Relaxed surfaces of P3Y3Tm4S6 (P31m)

Miller indices refer to the conventional cell with roughly a = 6.8 Å, c = 9.4 Å. A slab's termination, or an adsorbate's site, needn't be the most stable one. Unless it was free, the lattice is the bulk crystal's, which may come from another functional.

A (2-1-12) slab (12 P, 24 S, 16 Tm and 12 Y atoms), relaxed in r2SCAN+rVV10 with the first 32 atoms held:
64
Lattice="11.642 0 0 0 11.7881 0 0 0 23.7174" pbc="T T F"
S 11.546 0 10.431
Tm 1.694 1.98 10.432
S 7.621 3.998 10.449
Tm 1.709 5.894 10.411
S 7.621 7.79 10.449
Tm 1.694 9.808 10.432
P 3.685 0 10.457
S 7.551 0 10.546
Y 5.712 1.98 10.509
P 3.68 3.929 10.454
S 11.476 3.998 10.528
Y 5.696 5.894 10.53
Tm 9.541 5.894 10.482
S 11.476 7.79 10.528
P 3.68 7.859 10.454
Y 5.712 9.808 10.509
Tm 7.551 0 13.243
Tm 11.362 0 13.172
S 5.632 1.896 13.209
P 1.691 1.965 13.215
Tm 11.347 3.914 13.193
P 1.695 5.894 13.218
S 9.556 5.894 13.192
Tm 11.347 7.874 13.193
P 1.691 9.823 13.215
S 5.632 9.893 13.209
Y 3.707 0 13.291
S 9.487 1.896 13.289
Y 3.722 3.914 13.27
S 5.562 5.894 13.307
Y 3.722 7.874 13.27
S 9.487 9.892 13.289
S 9.519 1.829 7.408
S 9.519 9.959 7.408
P 5.688 5.894 7.633
S 1.817 1.855 7.73
P 5.656 1.98 7.659
P 5.656 9.808 7.659
S 1.817 9.933 7.73
Tm 3.756 0 7.818
Y 7.645 0 7.847
Tm 11.346 0 7.835
Y 7.748 3.898 7.795
Tm 3.722 3.966 7.78
S 1.973 5.894 7.764
Tm 3.722 7.822 7.78
Y 7.748 7.89 7.795
S 9.476 5.894 7.86
Tm 9.416 5.894 15.812
S 7.649 0 15.866
Tm 9.323 2 15.873
Y 1.646 5.894 15.92
Tm 5.749 5.894 15.894
Tm 9.323 9.788 15.873
S 3.468 0 15.977
P 11.326 0 16.048
Y 1.675 1.933 15.961
P 11.351 3.917 16.011
S 3.642 4.042 16.015
S 3.642 7.746 16.015
P 11.351 7.871 16.011
Y 1.675 9.855 15.961
S 7.605 4.065 16.271
S 7.605 7.724 16.271

A (10-10) slab (6 P, 12 S, 8 Tm and 6 Y atoms), relaxed in r2SCAN+rVV10:
32
Lattice="6.8059 0 0 0 9.4454 0 0 0 25.1534" pbc="T T F"
P 6.796 9.431 7.604
S 4.299 3.152 7.704
S 2.516 6.41 7.738
Y 2.176 1.624 7.829
Tm 4.643 7.849 7.941
Y 5.657 1.69 9.501
Tm 1.15 7.815 9.52
P 3.396 0.014 9.637
S 1.172 3.188 9.635
Tm 3.4 4.759 9.586
S 5.65 6.335 9.709
S 4.492 3.175 11.503
S 2.312 6.378 11.507
P 6.799 0.006 11.58
Y 2.232 1.698 11.689
Tm 4.563 7.805 11.71
Tm 1.16 7.805 13.444
Y 5.635 1.698 13.465
P 3.396 0.006 13.574
S 5.715 6.378 13.646
S 1.089 3.175 13.65
S 2.247 6.335 15.445
P 6.799 0.014 15.516
S 4.575 3.188 15.519
Tm 6.803 4.759 15.568
Tm 4.553 7.815 15.633
Y 2.254 1.69 15.652
Tm 1.24 7.849 17.213
Y 5.579 1.624 17.324
S 0.896 3.152 17.449
S 5.919 6.41 17.416
P 3.393 9.431 17.549

A (0001) slab (12 P, 24 S, 16 Tm and 12 Y atoms), relaxed in r2SCAN+rVV10 with the first 38 atoms held:
64
Lattice="6.8059 0 0 0 11.7881 0 0 0 34.1908" pbc="T T F"
P 0 0 12.33
P 3.403 1.965 12.324
P 0 3.929 12.324
P 3.403 5.894 12.33
P 0 7.859 12.324
P 3.403 9.823 12.324
Y 2.286 0 14.004
Y 5.663 1.98 14.004
Y 2.26 3.914 14.004
Y 5.689 5.894 14.004
Y 2.26 7.874 14.004
Y 5.663 9.808 14.004
S 4.617 0 15.519
S 1.094 1.896 15.519
S 4.497 3.998 15.519
S 1.214 5.894 15.519
S 4.497 7.79 15.519
S 1.094 9.893 15.519
Tm 0 0 17.095
Tm 3.403 5.894 17.095
S 2.189 0 18.692
S 5.711 1.896 18.692
S 2.308 3.998 18.692
S 5.592 5.894 18.692
S 2.308 7.79 18.692
S 5.711 9.892 18.692
Tm 4.52 0 20.145
Tm 1.143 1.98 20.145
Tm 4.546 3.914 20.145
Tm 1.117 5.894 20.145
Tm 4.546 7.874 20.145
Tm 1.143 9.808 20.145
P 0 0 21.775
P 3.403 1.965 21.77
P 0 3.929 21.77
P 3.403 5.894 21.775
P 0 7.859 21.77
P 3.403 9.823 21.77
Tm 0.031 0 8.035
S 2.202 0 9.196
S 5.7 1.861 9.174
S 5.7 9.928 9.174
S 2.275 3.875 9.286
S 5.667 5.894 9.27
S 2.275 7.914 9.286
Tm 4.504 4.019 10.633
Tm 1.142 5.894 10.563
Tm 4.504 7.769 10.633
Tm 4.534 0 10.826
Tm 1.171 2.063 10.768
Tm 1.171 9.725 10.768
Y 5.679 5.894 23.331
Y 2.238 3.841 23.382
Y 2.238 7.947 23.382
Y 5.699 1.886 23.522
Y 5.699 9.903 23.522
Y 2.258 0 23.596
S 4.545 0 24.935
S 1.128 2.033 24.916
S 1.128 9.755 24.916
S 4.509 4.04 25.042
S 1.205 5.894 25.02
S 4.509 7.748 25.042
Tm 3.371 5.894 26.185

A (2-1-12) slab (18 P, 36 S, 24 Tm and 18 Y atoms), relaxed in r2SCAN+rVV10 with the first 32 atoms held:
96
Lattice="11.642 0 0 0 11.7881 0 0 0 29.2392" pbc="T T F"
Tm 7.551 0 13.243
Tm 11.362 0 13.172
S 5.632 1.896 13.209
P 1.691 1.965 13.215
Tm 11.347 3.914 13.193
P 1.695 5.894 13.218
S 9.556 5.894 13.192
Tm 11.347 7.874 13.193
P 1.691 9.823 13.215
S 5.632 9.893 13.209
Y 3.707 0 13.291
S 9.487 1.896 13.289
Y 3.722 3.914 13.27
S 5.562 5.894 13.307
Y 3.722 7.874 13.27
S 9.487 9.892 13.289
Tm 9.373 5.894 15.933
S 7.567 0 15.953
P 11.348 0 15.979
Y 1.733 1.98 16.031
Tm 9.358 1.98 15.954
P 11.343 3.929 15.976
S 3.643 3.998 15.97
S 7.497 3.998 16.05
Tm 5.562 5.894 16.004
S 3.643 7.79 15.97
S 7.497 7.79 16.05
P 11.343 7.859 15.976
Y 1.733 9.808 16.031
Tm 9.358 9.808 15.954
S 3.573 0 16.067
Y 1.718 5.894 16.052
S 9.525 1.827 7.388
S 9.525 9.961 7.388
P 5.7 5.894 7.619
S 1.827 1.854 7.727
P 5.664 1.975 7.657
S 1.985 5.894 7.745
P 5.664 9.813 7.657
S 1.827 9.934 7.727
Tm 3.761 0 7.849
Y 7.656 0 7.845
Tm 11.356 0 7.836
Y 7.754 3.894 7.766
Tm 3.737 3.964 7.786
S 9.486 5.894 7.823
Tm 3.737 7.824 7.786
Y 7.754 7.894 7.766
S 11.523 0 10.429
Tm 1.685 1.999 10.421
S 7.641 3.98 10.421
Tm 1.71 5.894 10.373
Tm 9.565 5.894 10.431
S 7.641 7.808 10.421
Tm 1.685 9.789 10.421
P 3.675 0 10.497
Y 5.733 1.993 10.496
P 3.696 3.925 10.466
S 11.484 3.983 10.531
Y 5.731 5.894 10.526
S 11.484 7.805 10.531
P 3.696 7.863 10.466
Y 5.733 9.796 10.496
S 7.572 0 10.551
Tm 7.363 0 18.696
S 1.645 1.912 18.726
P 9.342 1.966 18.741
Tm 7.366 3.901 18.724
S 5.569 5.894 18.673
P 9.37 5.894 18.717
Tm 7.366 7.887 18.724
P 9.342 9.822 18.741
S 1.645 9.877 18.726
Tm 3.549 0 18.788
S 5.497 1.914 18.773
Y 11.388 3.893 18.819
S 1.597 5.894 18.827
Y 11.388 7.895 18.819
S 5.497 9.874 18.773
Y 11.369 0 18.872
Tm 5.414 5.894 21.301
S 3.657 0 21.393
Tm 5.328 2.007 21.37
Tm 1.754 5.894 21.411
Y 9.294 5.894 21.425
Tm 5.328 9.781 21.37
S 11.107 0 21.539
Y 9.311 1.934 21.489
P 7.351 3.922 21.527
P 7.351 7.866 21.527
Y 9.311 9.854 21.489
P 7.32 0 21.569
S 11.285 4.044 21.554
S 11.285 7.744 21.554
S 3.611 4.065 21.778
S 3.611 7.724 21.778
